Relaxed surfaces of Zr5Sc10Ru10AlAg9 (I4)

Miller indices refer to the conventional cell with roughly a = 7.3 Å, c = 22.7 Å. A slab's termination, or an adsorbate's site, needn't be the most stable one. Unless it was free, the lattice is the bulk crystal's, which may come from another functional.

A (001) slab (9 Ag, 1 Al, 10 Ru, 10 Sc and 5 Zr atoms), relaxed in RPBE with the first 15 atoms held:
35
Lattice="7.4298 0 0 0 7.4298 0 0 0 25.1344" pbc="T T F"
Ag 2.732 1.35 6.187
Ag 6.08 2.732 6.187
Ag 1.35 4.698 6.187
Ag 4.698 6.08 6.187
Al 0 0 6.309
Sc 5.176 0.758 8.173
Sc 0.758 2.254 8.173
Sc 3.715 3.715 8.15
Sc 6.672 5.176 8.173
Sc 2.254 6.672 8.173
Ru 0 0 9.746
Ru 2.972 1.486 9.768
Ru 5.944 2.972 9.768
Ru 1.486 4.458 9.768
Ru 4.458 5.944 9.768
Zr 5.202 0.742 11.394
Zr 0.742 2.227 11.394
Zr 3.715 3.715 11.389
Zr 6.688 5.202 11.394
Zr 2.227 6.688 11.394
Ru 0 0 13.018
Ru 2.969 1.485 13.03
Ru 5.945 2.969 13.03
Ru 1.485 4.461 13.03
Ru 4.461 5.945 13.03
Sc 5.203 0.742 14.618
Sc 0.742 2.227 14.618
Sc 3.715 3.715 14.619
Sc 6.688 5.203 14.618
Sc 2.227 6.688 14.618
Ag 0 0 16.581
Ag 2.982 1.475 16.572
Ag 5.955 2.982 16.572
Ag 1.475 4.447 16.572
Ag 4.447 5.955 16.572

A (001) slab with H added as an adsorbate (9 Ag, 1 Al, 1 H, 10 Ru, 10 Sc and 5 Zr atoms), relaxed in RPBE with the first 20 atoms held:
36
Lattice="7.4298 0 0 0 7.4298 0 0 0 25.1344" pbc="T T F"
Ag 0 0 6.06
Ag 2.988 1.476 6.069
Ag 5.954 2.988 6.069
Ag 1.476 4.442 6.069
Ag 4.442 5.954 6.069
Sc 5.203 0.744 8.023
Sc 0.744 2.227 8.023
Sc 3.715 3.715 8.029
Sc 6.686 5.203 8.023
Sc 2.227 6.686 8.023
Ru 0 0 9.623
Ru 2.971 1.482 9.618
Ru 5.948 2.971 9.618
Ru 1.482 4.459 9.618
Ru 4.459 5.948 9.618
Zr 5.199 0.743 11.242
Zr 0.743 2.23 11.242
Zr 6.687 5.199 11.242
Zr 2.23 6.687 11.242
Zr 3.715 3.715 11.258
Ru 5.942 2.968 12.848
Ru 2.987 1.495 12.869
Ru 1.488 4.444 12.865
Ru 4.453 5.938 12.85
Ru 0.009 7.426 12.929
Sc 6.638 5.158 14.418
Sc 2.324 6.69 14.429
Sc 5.239 0.826 14.524
Sc 0.692 2.236 14.52
Sc 3.661 3.711 14.455
H 6.734 1.426 16.026
Al 0.098 7.266 16.205
Ag 2.778 1.358 16.423
Ag 1.367 4.646 16.389
Ag 4.754 6.044 16.436
Ag 5.716 3.233 16.521

A (001) slab with H added as an adsorbate (9 Ag, 1 Al, 1 H, 10 Ru, 10 Sc and 5 Zr atoms), relaxed in RPBE with the first 20 atoms held:
36
Lattice="7.4298 0 0 0 7.4298 0 0 0 25.1344" pbc="T T F"
Ag 0 0 6.06
Ag 2.988 1.476 6.069
Ag 5.954 2.988 6.069
Ag 1.476 4.442 6.069
Ag 4.442 5.954 6.069
Sc 5.203 0.744 8.023
Sc 0.744 2.227 8.023
Sc 3.715 3.715 8.029
Sc 6.686 5.203 8.023
Sc 2.227 6.686 8.023
Ru 0 0 9.623
Ru 2.971 1.482 9.618
Ru 5.948 2.971 9.618
Ru 1.482 4.459 9.618
Ru 4.459 5.948 9.618
Zr 5.199 0.743 11.242
Zr 0.743 2.23 11.242
Zr 6.687 5.199 11.242
Zr 2.23 6.687 11.242
Zr 3.715 3.715 11.258
Ru 5.927 2.982 12.85
Ru 4.44 5.934 12.849
Ru 2.974 1.491 12.865
Ru 1.499 4.446 12.859
Ru 7.425 7.427 12.922
Sc 5.161 0.816 14.428
Sc 0.768 2.221 14.438
Sc 6.678 5.157 14.406
Sc 3.685 3.779 14.547
Sc 2.284 6.605 14.539
H 3.134 5.253 16.158
Al 7.344 7.379 16.269
Ag 2.746 1.416 16.431
Ag 4.852 6.151 16.435
Ag 6.188 2.738 16.451
Ag 1.179 4.647 16.479

A (001) slab with H added as an adsorbate (9 Ag, 1 Al, 1 H, 10 Ru, 10 Sc and 5 Zr atoms), relaxed in RPBE with the first 20 atoms held:
36
Lattice="7.4298 0 0 0 7.4298 0 0 0 25.1344" pbc="T T F"
Ag 0 0 6.06
Ag 2.988 1.476 6.069
Ag 5.954 2.988 6.069
Ag 1.476 4.442 6.069
Ag 4.442 5.954 6.069
Sc 5.203 0.744 8.023
Sc 0.744 2.227 8.023
Sc 3.715 3.715 8.029
Sc 6.686 5.203 8.023
Sc 2.227 6.686 8.023
Ru 0 0 9.623
Ru 2.971 1.482 9.618
Ru 5.948 2.971 9.618
Ru 1.482 4.459 9.618
Ru 4.459 5.948 9.618
Zr 5.199 0.743 11.242
Zr 0.743 2.23 11.242
Zr 6.687 5.199 11.242
Zr 2.23 6.687 11.242
Zr 3.715 3.715 11.258
Ru 0 0 12.915
Ru 2.978 1.495 12.867
Ru 5.934 2.978 12.867
Ru 1.495 4.452 12.867
Ru 4.452 5.934 12.867
Sc 5.178 0.721 14.446
Sc 0.721 2.252 14.446
Sc 6.709 5.178 14.446
Sc 2.252 6.709 14.446
Sc 3.715 3.715 14.523
Al 0 0 16.324
Ag 2.739 1.465 16.401
Ag 5.965 2.739 16.401
Ag 1.465 4.691 16.401
Ag 4.691 5.965 16.401
H 3.715 3.715 16.666

A (001) slab (9 Ag, 1 Al, 10 Ru, 10 Sc and 5 Zr atoms), relaxed in RPBE with the first 20 atoms held:
35
Lattice="7.4298 0 0 0 7.4298 0 0 0 25.1344" pbc="T T F"
Ag 0 0 6.06
Ag 2.988 1.476 6.069
Ag 5.954 2.988 6.069
Ag 1.476 4.442 6.069
Ag 4.442 5.954 6.069
Sc 5.203 0.744 8.023
Sc 0.744 2.227 8.023
Sc 3.715 3.715 8.029
Sc 6.686 5.203 8.023
Sc 2.227 6.686 8.023
Ru 0 0 9.623
Ru 2.971 1.482 9.618
Ru 5.948 2.971 9.618
Ru 1.482 4.459 9.618
Ru 4.459 5.948 9.618
Zr 5.199 0.743 11.242
Zr 0.743 2.23 11.242
Zr 6.687 5.199 11.242
Zr 2.23 6.687 11.242
Zr 3.715 3.715 11.258
Ru 7.429 0 12.929
Ru 2.983 1.498 12.865
Ru 5.934 2.986 12.86
Ru 1.497 4.448 12.863
Ru 4.444 5.937 12.863
Sc 5.167 0.774 14.464
Sc 0.752 2.268 14.465
Sc 3.709 3.723 14.485
Sc 6.659 5.179 14.46
Sc 2.254 6.678 14.459
Al 7.426 0.01 16.298
Ag 2.721 1.35 16.447
Ag 6.064 2.753 16.453
Ag 1.329 4.729 16.451
Ag 4.712 6.086 16.452

A (001) slab with CO added as an adsorbate (9 Ag, 1 Al, 1 C, 1 O, 10 Ru, 10 Sc and 5 Zr atoms), relaxed in RPBE with the first 20 atoms held:
37
Lattice="7.4298 0 0 0 7.4298 0 0 0 25.1344" pbc="T T F"
Ag 0 0 6.06
Ag 2.988 1.476 6.069
Ag 5.954 2.988 6.069
Ag 1.476 4.442 6.069
Ag 4.442 5.954 6.069
Sc 5.203 0.744 8.023
Sc 0.744 2.227 8.023
Sc 3.715 3.715 8.029
Sc 6.686 5.203 8.023
Sc 2.227 6.686 8.023
Ru 0 0 9.623
Ru 2.971 1.482 9.618
Ru 5.948 2.971 9.618
Ru 1.482 4.459 9.618
Ru 4.459 5.948 9.618
Zr 5.199 0.743 11.242
Zr 0.743 2.23 11.242
Zr 6.687 5.199 11.242
Zr 2.23 6.687 11.242
Zr 3.715 3.715 11.258
Ru 0 0 12.87
Ru 2.98 1.49 12.872
Ru 5.939 2.98 12.872
Ru 1.49 4.45 12.872
Ru 4.45 5.939 12.872
Sc 5.202 0.745 14.467
Sc 0.745 2.228 14.467
Sc 3.715 3.715 14.477
Sc 6.685 5.202 14.467
Sc 2.228 6.685 14.467
Ag 2.767 1.377 16.421
Ag 6.053 2.767 16.421
Ag 1.377 4.663 16.421
Ag 4.663 6.053 16.421
Al 0 0 16.494
C 0 0 18.506
O 0 0 19.664

A (001) slab with CO added as an adsorbate (9 Ag, 1 Al, 1 C, 1 O, 10 Ru, 10 Sc and 5 Zr atoms), relaxed in RPBE with the first 20 atoms held:
37
Lattice="7.4298 0 0 0 7.4298 0 0 0 25.1344" pbc="T T F"
Ag 0 0 6.06
Ag 2.988 1.476 6.069
Ag 5.954 2.988 6.069
Ag 1.476 4.442 6.069
Ag 4.442 5.954 6.069
Sc 5.203 0.744 8.023
Sc 0.744 2.227 8.023
Sc 3.715 3.715 8.029
Sc 6.686 5.203 8.023
Sc 2.227 6.686 8.023
Ru 0 0 9.623
Ru 2.971 1.482 9.618
Ru 5.948 2.971 9.618
Ru 1.482 4.459 9.618
Ru 4.459 5.948 9.618
Zr 5.199 0.743 11.242
Zr 0.743 2.23 11.242
Zr 6.687 5.199 11.242
Zr 2.23 6.687 11.242
Zr 3.715 3.715 11.258
Ru 0 0 12.911
Ru 2.981 1.499 12.859
Ru 5.93 2.981 12.859
Ru 1.499 4.449 12.859
Ru 4.449 5.93 12.859
Sc 5.172 0.768 14.419
Sc 0.768 2.258 14.419
Sc 6.662 5.172 14.419
Sc 2.258 6.662 14.419
Sc 3.715 3.715 14.713
Al 0 0 16.264
Ag 2.634 1.233 16.428
Ag 6.197 2.634 16.428
Ag 1.233 4.796 16.428
Ag 4.796 6.197 16.428
C 3.715 3.715 17.094
O 3.715 3.715 18.277
